Relaxed crystal structures

Cs2NiAs2 (Cmcm), relaxed in r2SCAN:
{"group": "Cmcm", "cell": {"a": 6.326, "b": 17.806, "c": 5.88}, "sites": [["Cs", "4c", 0, 0.7133, 0.25], ["Cs", "4c", 0, 0.4367, 0.25], ["Ni", "4c", 0, 0.9955, 0.25], ["As", "8f", 0, 0.1039, 0.0247]]}

BaNiAs2 (Pmma), relaxed in r2SCAN:
{"group": "Pmma", "cell": {"a": 5.943, "b": 5.704, "c": 6.183}, "sites": [["Ba", "2f", 0.25, 0.5, 0.7333], ["Ni", "2a", 0, 0, 0], ["As", "4k", 0.25, 0.2093, 0.2206]]}
